Relaxed structures from a DFT study of cleavage through a sheet of In on Au sites in the (111) plane of Au (Fm-3m); 3.39 In per nm² or 1 per 4 primitive cells of the plane, neutral cell, cut between atomic planes 2.38 Å apart

They can include metastable forms, forms that only their symmetry keeps from distorting, and reference structures, such as a clean host or a free molecule. Many lattices were held, and may come from another functional. Learned potentials proposed many of the starting structures, and made any amorphous part.

A slab (28 Au atoms), relaxed in r2SCAN with the first 4 atoms held:
28
Lattice="5.8337 0 0 2.9168 5.0521 0 0 0 26.8" pbc="T T F"
Au 1.456 0.84 13.395
Au 4.373 0.84 13.395
Au 2.915 3.366 13.395
Au 5.831 3.366 13.395
Au 1.451 0.85 6.266
Au 4.367 0.85 6.266
Au 2.909 3.376 6.266
Au 5.826 3.376 6.266
Au 2.909 1.69 8.665
Au 5.826 1.69 8.665
Au 4.367 4.216 8.665
Au 7.284 4.216 8.665
Au 2.911 0.003 11.025
Au 5.828 0.003 11.025
Au 4.369 2.529 11.025
Au 7.286 2.529 11.025
Au 2.918 1.677 15.765
Au 5.835 1.677 15.765
Au 4.377 4.203 15.765
Au 7.294 4.203 15.765
Au 1.462 2.516 18.125
Au 4.379 2.516 18.125
Au 2.92 5.042 18.125
Au 5.837 5.042 18.125
Au 1.462 0.83 20.524
Au 4.379 0.83 20.524
Au 2.92 3.356 20.524
Au 5.837 3.356 20.524

A slab (27 Au and 1 In atoms), relaxed in r2SCAN with the first 4 atoms held:
28
Lattice="5.8337 0 0 2.9168 5.0521 0 0 0 26.8" pbc="T T F"
Au 1.462 0.842 13.395
Au 4.379 0.842 13.395
Au 2.92 3.368 13.395
Au 5.837 3.368 13.395
Au 1.462 0.842 6.239
Au 4.379 0.843 6.245
Au 2.921 3.367 6.245
Au 5.836 3.367 6.245
Au 2.92 1.684 8.649
Au 5.838 1.684 8.649
Au 4.379 4.211 8.648
Au 7.296 4.21 8.648
Au 0.003 0 11.02
Au 2.921 0 11.02
Au 1.462 2.527 11.02
Au 4.379 2.527 11.019
Au 2.922 1.685 15.781
Au 5.836 1.685 15.781
Au 4.379 4.208 15.781
Au 7.296 4.209 15.775
Au 0.011 0.006 18.165
Au 2.913 0.006 18.165
Au 1.462 2.516 18.168
Au 4.379 2.528 18.164
Au 4.379 0.852 20.618
Au 2.921 3.378 20.618
Au 5.837 3.378 20.618
In 1.462 0.852 20.847

A periodic cell of the crystal with a sheet of the guest (Au27In), relaxed in r2SCAN with its height free:
{"group": "R-3m", "cell": {"a": 5.834, "c": 50.318}, "sites": [["Au", "6c", 0, 0, 0.143], ["Au", "6c", 0, 0, 0.2851], ["Au", "6c", 0, 0, 0.4291], ["Au", "9e", 0, 0.5, 0], ["Au", "18h", 0.0001, 0.5, 0.857], ["Au", "18h", 0.0002, 0.5001, 0.571], ["Au", "18h", 0.0003, 0.5002, 0.2852], ["In", "3a", 0, 0, 0]]}
